Relaxed structures: R-3m Bi(0001) on Cmc21 Al4CO4(110)

8 cells of Bi(0001) on 3 of Al4CO4(110), with [1-210] along [001]; the film is strained by +0.3% and −1.9% in the plane and +1.3% along its normal. The learned potential PET-MAD placed the film on the substrate, for up to three pairs of terminations. DFT then relaxed up to 6 Å on each side of the interface, with the rest of the substrate held and the rest of the film rigid, and the same atoms of each slab alone.

The interface (Al96Bi48C24O96), relaxed in r2SCAN+rVV10:
264
Lattice="0 9.0732 0 -15.3781 0 0 0 0 44.8" pbc="T T F"
O -14.904 2.805 6.65
O -9.778 2.805 6.65
O -4.652 2.805 6.65
Al -10.988 1.924 7.474
Al -5.862 1.924 7.474
Al -0.736 1.924 7.474
Al -13.845 3.632 7.674
Al -8.719 3.632 7.674
Al -3.593 3.632 7.674
O -10.612 0.342 7.938
O -5.486 0.342 7.938
O -0.36 0.342 7.938
C -12.26 2.967 8.462
C -7.134 2.967 8.462
C -2.008 2.967 8.462
O -14.798 4.894 8.505
O -9.672 4.894 8.505
O -4.546 4.894 8.505
O -12.311 6.008 8.605
O -7.185 6.008 8.605
O -2.059 6.008 8.605
Al -11.382 4.625 9.079
Al -6.256 4.625 9.079
Al -1.13 4.625 9.079
Al -13.904 6.336 9.052
Al -8.778 6.336 9.052
Al -3.652 6.336 9.052
Al -10.474 9.049 9.614
Al -5.348 9.049 9.614
Al -0.222 9.049 9.614
Al -12.91 1.869 9.903
Al -7.784 1.869 9.903
Al -2.658 1.869 9.903
O -12.122 0.305 10.288
O -6.996 0.305 10.288
O -1.87 0.305 10.288
O -14.642 1.397 10.31
O -9.516 1.397 10.31
O -4.39 1.397 10.31
C -14.646 7.489 10.318
C -9.52 7.489 10.318
C -4.394 7.489 10.318
O -11.156 4.814 10.872
O -6.03 4.814 10.872
O -0.904 4.814 10.872
Al -13.203 8.342 11.288
Al -8.077 8.342 11.288
Al -2.951 8.342 11.288
O -12.916 2.725 11.478
O -7.79 2.725 11.478
O -2.664 2.725 11.478
Al -10.602 6.43 11.461
Al -5.476 6.43 11.461
Al -0.35 6.43 11.461
Al -14.398 1.893 12.061
Al -9.272 1.893 12.061
Al -4.146 1.893 12.061
O -12.081 7.243 12.054
O -6.955 7.243 12.054
O -1.829 7.243 12.054
Al -11.774 3.798 12.245
Al -6.647 3.798 12.245
Al -1.522 3.798 12.245
O -13.774 0.299 12.671
O -8.648 0.299 12.671
O -3.522 0.299 12.671
C -10.342 2.943 13.222
C -5.216 2.943 13.222
C -0.09 2.943 13.222
O -10.336 5.942 13.226
O -5.21 5.942 13.226
O -0.084 5.942 13.226
O -12.845 4.835 13.297
O -7.719 4.835 13.297
O -2.593 4.835 13.297
Al -12.064 6.432 13.643
Al -6.938 6.432 13.643
Al -1.812 6.432 13.643
Al -14.525 4.527 13.858
Al -9.399 4.527 13.858
Al -4.273 4.527 13.858
Al -13.665 9.064 14.438
Al -8.539 9.064 14.438
Al -3.413 9.064 14.438
Al -10.999 1.895 14.654
Al -5.873 1.895 14.654
Al -0.748 1.895 14.654
O -15.344 0.299 15
O -10.218 0.299 15
O -5.092 0.299 15
O -12.728 1.405 15.07
O -7.602 1.405 15.07
O -2.476 1.405 15.07
C -12.721 7.48 15.074
C -7.595 7.48 15.074
C -2.469 7.48 15.074
O -14.416 4.835 15.626
O -9.29 4.835 15.626
O -4.164 4.835 15.626
Al -11.287 8.337 16.041
Al -6.161 8.337 16.041
Al -1.035 8.337 16.041
O -10.983 2.708 16.247
O -5.857 2.708 16.247
O -0.731 2.708 16.247
Al -13.802 6.432 16.221
Al -8.676 6.432 16.221
Al -3.55 6.432 16.221
Al -12.466 1.895 16.828
Al -7.34 1.895 16.828
Al -2.214 1.895 16.828
O -15.285 7.245 16.802
O -10.159 7.245 16.802
O -5.033 7.245 16.802
Al -14.981 3.8 17.007
Al -9.855 3.8 17.007
Al -4.729 3.8 17.007
O -11.853 0.299 17.423
O -6.727 0.299 17.423
O -1.601 0.299 17.423
C -13.547 2.943 17.974
C -8.421 2.943 17.974
C -3.295 2.943 17.974
O -10.924 4.835 18.049
O -5.798 4.835 18.049
O -0.672 4.835 18.049
O -13.54 5.942 17.979
O -8.414 5.942 17.979
O -3.288 5.942 17.979
Al -15.269 6.432 18.395
Al -10.143 6.432 18.395
Al -5.016 6.432 18.395
Al -12.603 4.527 18.611
Al -7.477 4.527 18.611
Al -2.351 4.527 18.611
Al -11.743 9.064 19.191
Al -6.617 9.064 19.191
Al -1.491 9.064 19.191
Al -14.204 1.895 19.406
Al -9.078 1.895 19.406
Al -3.952 1.895 19.406
O -13.423 0.299 19.752
O -8.297 0.299 19.752
O -3.171 0.299 19.752
O -10.806 1.405 19.822
O -5.68 1.405 19.822
O -0.554 1.405 19.822
C -10.8 7.48 19.827
C -5.674 7.48 19.827
C -0.548 7.48 19.827
O -12.483 4.842 20.367
O -7.367 4.836 20.373
O -2.225 4.826 20.386
Al -14.497 8.335 20.796
Al -9.375 8.345 20.798
Al -4.239 8.329 20.808
O -14.177 2.691 21.006
O -9.063 2.716 20.992
O -3.92 2.691 21.005
Al -11.871 6.436 20.977
Al -6.751 6.431 20.976
Al -1.612 6.421 21.005
O -8.239 7.254 21.546
Al -10.543 1.916 21.575
Al -5.4 1.882 21.593
Al -0.283 1.883 21.591
O -13.343 7.276 21.56
O -3.096 7.253 21.584
Al -13.067 3.825 21.74
Al -7.939 3.813 21.755
Al -2.806 3.798 21.773
O -15.113 0.265 22.181
O -9.966 0.313 22.171
O -4.843 0.269 22.192
C -6.503 2.946 22.717
C -11.63 2.974 22.723
O -14.144 4.876 22.708
O -11.616 5.941 22.724
O -6.515 5.927 22.725
C -1.371 2.922 22.752
O -9.021 4.83 22.781
O -3.901 4.83 22.764
O -1.38 5.901 22.77
Al -13.338 6.429 23.134
Al -8.245 6.41 23.12
Al -3.119 6.394 23.16
Al -10.68 4.526 23.432
Al -5.557 4.508 23.422
Al -0.384 4.476 23.424
Al -14.894 0.058 23.971
Al -9.771 0.126 23.957
Al -4.63 0.075 23.998
Al -2.103 1.745 24.021
Al -12.388 1.825 23.978
Al -7.224 1.804 24.001
O -13.969 1.457 24.442
O -8.806 1.47 24.508
O -3.711 1.478 24.456
C -8.937 7.518 24.517
O -1.212 0.298 24.605
O -11.458 0.428 24.556
O -6.347 0.364 24.561
C -13.965 7.511 24.587
C -3.772 7.479 24.615
O -0.065 4.708 25.104
O -5.459 4.84 25.107
O -10.604 4.9 25.129
Al -2.154 8.063 25.42
Al -7.411 8.238 25.381
Al -12.483 8.337 25.448
Al -10.199 6.503 25.527
Al -15.071 6.294 25.6
Al -5.05 6.413 25.619
O -1.097 7.019 26.259
O -6.346 7.319 26.313
O -11.383 7.416 26.389
Bi -9.075 3.642 27.945
Bi -12.974 1.268 27.987
Bi -1.529 3.739 28.097
Bi -13.084 5.818 28.062
Bi -5.246 1.385 28.239
Bi -8.954 8.299 28.256
Bi -5.173 5.902 28.539
Bi -1.628 8.424 28.476
Bi -10.39 5.888 29.591
Bi -10.435 1.474 29.679
Bi -14.311 3.507 29.653
Bi -14.221 8.159 29.731
Bi -6.662 3.578 29.844
Bi -2.793 1.688 30.02
Bi -2.561 5.924 30.01
Bi -6.468 8.264 29.994
Bi -7.821 1.438 32.375
Bi -0.127 1.431 32.362
Bi -11.658 3.718 32.36
Bi -3.99 3.721 32.389
Bi -7.826 5.975 32.36
Bi -0.107 5.967 32.378
Bi -11.662 8.249 32.36
Bi -3.962 8.248 32.372
Bi -12.932 1.442 33.998
Bi -5.243 1.442 33.998
Bi -9.087 3.711 33.998
Bi -1.398 3.711 33.998
Bi -12.932 5.979 33.998
Bi -5.243 5.979 33.998
Bi -9.087 8.247 33.998
Bi -1.398 8.247 33.998
Bi -10.332 1.439 36.566
Bi -2.643 1.439 36.566
Bi -14.176 3.708 36.566
Bi -6.487 3.708 36.566
Bi -10.332 5.976 36.566
Bi -2.643 5.976 36.566
Bi -14.176 8.244 36.566
Bi -6.487 8.244 36.566
Bi -7.748 1.438 38.184
Bi -0.059 1.438 38.184
Bi -11.592 3.706 38.184
Bi -3.903 3.706 38.184
Bi -7.748 5.974 38.184
Bi -0.059 5.974 38.184
Bi -11.592 8.243 38.184
Bi -3.903 8.243 38.184

The strained slab of R-3m Bi(0001) alone (Bi48), relaxed in r2SCAN+rVV10:
48
Lattice="0 9.0732 0 -15.3781 0 0 0 0 23.04" pbc="T T F"
Bi -12.949 1.429 6.531
Bi -5.26 1.429 6.531
Bi -9.105 3.697 6.531
Bi -1.416 3.697 6.531
Bi -12.949 5.965 6.531
Bi -5.26 5.965 6.531
Bi -9.105 8.233 6.531
Bi -1.416 8.233 6.531
Bi -10.375 1.429 8.167
Bi -2.686 1.429 8.167
Bi -14.22 3.697 8.167
Bi -6.531 3.697 8.167
Bi -10.375 5.965 8.167
Bi -2.686 5.965 8.167
Bi -14.22 8.234 8.167
Bi -6.531 8.234 8.167
Bi -7.787 1.424 10.69
Bi -0.098 1.424 10.69
Bi -11.631 3.692 10.69
Bi -3.942 3.692 10.69
Bi -7.787 5.96 10.69
Bi -0.098 5.96 10.69
Bi -11.631 8.229 10.69
Bi -3.942 8.229 10.69
Bi -12.901 1.424 12.314
Bi -5.212 1.424 12.314
Bi -9.056 3.692 12.314
Bi -1.367 3.692 12.314
Bi -12.901 5.96 12.314
Bi -5.212 5.96 12.314
Bi -9.056 8.229 12.314
Bi -1.367 8.229 12.314
Bi -10.301 1.421 14.882
Bi -2.612 1.421 14.882
Bi -14.145 3.689 14.882
Bi -6.456 3.689 14.882
Bi -10.301 5.957 14.882
Bi -2.612 5.957 14.882
Bi -14.145 8.226 14.882
Bi -6.456 8.226 14.882
Bi -7.717 1.419 16.501
Bi -0.028 1.419 16.501
Bi -11.561 3.688 16.501
Bi -3.872 3.688 16.501
Bi -7.717 5.956 16.501
Bi -0.028 5.956 16.501
Bi -11.561 8.224 16.501
Bi -3.872 8.224 16.501
